Relaxed structures: Fm-3m Rb2O(111) on P63/mmc MoS2(0001)

4 cells of Rb2O(111) on 9 of MoS2(0001), with [01-1] along [11-20]; the film is strained by +0.4% and +0.4% in the plane and −0.4% along its normal. The learned potential PET-MAD placed the film on the substrate, for up to three pairs of terminations. DFT then relaxed up to 6 Å on each side of the interface, with the rest of the substrate held and the rest of the film rigid, and the same atoms of each slab alone.

The interface (36 Mo, 20 O, 40 Rb and 72 S atoms), relaxed in r2SCAN+rVV10:
168
Lattice="9.5243 0 0 -4.7622 8.2483 0 0 0 56" pbc="T T F"
S 1.586 0.918 6.724
S 4.761 0.918 6.724
S 7.936 0.918 6.724
S -0.001 3.667 6.724
S 3.174 3.667 6.724
S 6.348 3.667 6.724
S -1.589 6.417 6.724
S 1.586 6.417 6.724
S 4.761 6.417 6.724
Mo -0.002 1.833 8.28
Mo 3.173 1.833 8.28
Mo 6.347 1.833 8.28
Mo -1.59 4.583 8.28
Mo 1.585 4.583 8.28
Mo 4.76 4.583 8.28
Mo -3.177 7.332 8.28
Mo -0.002 7.332 8.28
Mo 3.173 7.332 8.28
S 1.585 0.918 9.836
S 4.76 0.918 9.836
S 7.935 0.918 9.836
S -0.002 3.668 9.836
S 3.173 3.668 9.836
S 6.348 3.668 9.836
S -1.589 6.417 9.836
S 1.585 6.417 9.836
S 4.76 6.417 9.836
S 0 1.833 12.885
S 3.175 1.833 12.885
S 6.349 1.833 12.885
S -1.587 4.582 12.885
S 1.587 4.582 12.885
S 4.762 4.582 12.885
S -3.175 7.332 12.885
S 0 7.332 12.885
S 3.175 7.332 12.885
Mo 1.587 0.916 14.441
Mo 4.762 0.916 14.441
Mo 7.937 0.916 14.441
Mo 0 3.666 14.441
Mo 3.175 3.666 14.441
Mo 6.349 3.666 14.441
Mo -1.587 6.415 14.441
Mo 1.587 6.415 14.441
Mo 4.762 6.415 14.441
S 0 1.833 15.997
S 3.175 1.833 15.997
S 6.349 1.833 15.997
S -1.587 4.582 15.997
S 1.587 4.582 15.997
S 4.762 4.582 15.997
S -3.175 7.332 15.997
S 0 7.332 15.997
S 3.175 7.332 15.997
S 1.587 0.916 19.087
S 4.762 0.916 19.087
S 7.937 0.916 19.087
S 0 3.666 19.087
S 3.175 3.666 19.087
S 6.349 3.666 19.087
S -1.587 6.415 19.087
S 1.587 6.415 19.087
S 4.762 6.415 19.087
Mo 0 1.833 20.642
Mo 3.175 1.833 20.642
Mo 6.349 1.833 20.642
Mo -1.587 4.582 20.642
Mo 1.587 4.582 20.642
Mo 4.762 4.582 20.642
Mo -3.175 7.332 20.642
Mo 0 7.332 20.642
Mo 3.175 7.332 20.642
S 1.587 0.916 22.198
S 4.762 0.916 22.198
S 7.937 0.916 22.198
S 0 3.666 22.198
S 3.175 3.666 22.198
S 6.349 3.666 22.198
S -1.587 6.415 22.198
S 1.587 6.415 22.198
S 4.762 6.415 22.198
S 6.351 1.821 25.246
S -1.578 4.585 25.245
S 4.755 4.585 25.245
S 0.004 1.829 25.255
S 3.173 1.829 25.256
S 1.589 4.585 25.26
S -3.174 7.333 25.255
S 0.005 7.328 25.26
S 3.172 7.328 25.26
Mo 1.588 0.915 26.814
Mo 4.76 0.913 26.81
Mo 7.941 0.913 26.81
Mo 0.004 3.661 26.809
Mo 3.172 3.662 26.81
Mo 6.35 3.664 26.786
Mo -1.587 6.417 26.809
Mo 1.589 6.413 26.824
Mo 4.763 6.417 26.81
S 6.351 1.845 28.343
S -1.598 4.574 28.34
S 4.775 4.574 28.341
S -0.003 1.833 28.371
S 3.18 1.833 28.371
S 1.589 4.577 28.378
S -3.174 7.324 28.37
S -0.002 7.331 28.378
S 3.179 7.331 28.378
Rb 1.58 0.903 31.394
Rb 6.35 0.756 31.471
Rb -0.726 5.035 31.49
Rb 3.867 5.034 31.484
O -0.789 2.24 32.723
O 3.922 2.244 32.723
O -3.185 6.376 32.728
O 1.576 6.379 32.721
Rb 6.329 3.611 33.434
Rb -0.844 7.767 33.539
Rb 4 7.763 33.545
Rb 1.569 3.599 33.562
Rb -0.832 2.259 35.503
Rb 3.972 2.258 35.503
Rb -3.186 6.342 35.505
Rb 1.573 6.381 35.491
O 1.571 3.624 36.485
O 6.333 3.624 36.485
O -0.81 7.748 36.485
O 3.952 7.748 36.485
Rb 1.571 0.874 37.449
Rb 6.333 0.874 37.449
Rb -0.81 4.998 37.449
Rb 3.952 4.998 37.449
Rb 1.571 3.624 39.377
Rb 6.333 3.624 39.377
Rb -0.81 7.748 39.377
Rb 3.952 7.748 39.377
O 1.571 0.874 40.341
O 6.333 0.874 40.341
O -0.81 4.998 40.341
O 3.952 4.998 40.341
Rb -0.81 2.249 41.305
Rb 3.952 2.249 41.305
Rb -3.191 6.373 41.305
Rb 1.571 6.373 41.305
Rb 1.571 0.874 43.233
Rb 6.333 0.874 43.233
Rb -0.81 4.998 43.233
Rb 3.952 4.998 43.233
O -0.81 2.249 44.196
O 3.952 2.249 44.196
O -3.191 6.373 44.196
O 1.571 6.373 44.196
Rb 1.572 3.623 45.168
Rb 6.334 3.623 45.168
Rb -0.809 7.747 45.168
Rb 3.953 7.747 45.168
Rb -0.807 2.25 47.124
Rb 3.955 2.25 47.124
Rb -3.188 6.375 47.124
Rb 1.574 6.375 47.124
O 1.568 3.617 48.066
O 6.33 3.617 48.066
O -0.813 7.741 48.066
O 3.949 7.741 48.066
Rb 1.577 0.877 49.227
Rb 6.339 0.877 49.227
Rb -0.804 5.001 49.227
Rb 3.958 5.001 49.227

The strained slab of Fm-3m Rb2O(111) alone (20 O and 40 Rb atoms), relaxed in r2SCAN+rVV10:
60
Lattice="9.5243 0 0 -4.7622 8.2483 0 0 0 32" pbc="T T F"
Rb 1.572 0.875 7.21
Rb 6.334 0.875 7.21
Rb -0.809 5 7.21
Rb 3.953 5 7.21
O -0.812 2.25 8.299
O 3.95 2.25 8.299
O -3.193 6.374 8.299
O 1.569 6.374 8.299
Rb 1.57 3.625 9.242
Rb 6.332 3.625 9.242
Rb -0.811 7.75 9.242
Rb 3.951 7.75 9.242
Rb -0.81 2.252 11.182
Rb 3.952 2.252 11.182
Rb -3.192 6.376 11.182
Rb 1.571 6.376 11.182
O 1.571 3.627 12.143
O 6.333 3.627 12.143
O -0.81 7.751 12.143
O 3.952 7.751 12.143
Rb 1.571 0.878 13.107
Rb 6.333 0.878 13.107
Rb -0.81 5.002 13.107
Rb 3.952 5.002 13.107
Rb 1.571 3.627 15.035
Rb 6.333 3.627 15.035
Rb -0.81 7.751 15.035
Rb 3.952 7.751 15.035
O 1.571 0.878 15.999
O 6.333 0.878 15.999
O -0.81 5.002 15.999
O 3.952 5.002 15.999
Rb -0.81 2.252 16.963
Rb 3.952 2.252 16.963
Rb -3.191 6.377 16.963
Rb 1.571 6.377 16.963
Rb 1.571 0.878 18.891
Rb 6.333 0.878 18.891
Rb -0.81 5.002 18.891
Rb 3.952 5.002 18.891
O -0.81 2.252 19.855
O 3.952 2.252 19.855
O -3.191 6.377 19.855
O 1.571 6.377 19.855
Rb 1.572 3.627 20.826
Rb 6.334 3.627 20.826
Rb -0.81 7.751 20.826
Rb 3.953 7.751 20.826
Rb -0.807 2.254 22.783
Rb 3.955 2.254 22.783
Rb -3.189 6.378 22.783
Rb 1.574 6.378 22.783
O 1.567 3.621 23.724
O 6.33 3.621 23.724
O -0.814 7.745 23.724
O 3.949 7.745 23.724
Rb 1.577 0.88 24.885
Rb 6.339 0.88 24.885
Rb -0.804 5.004 24.885
Rb 3.958 5.004 24.885
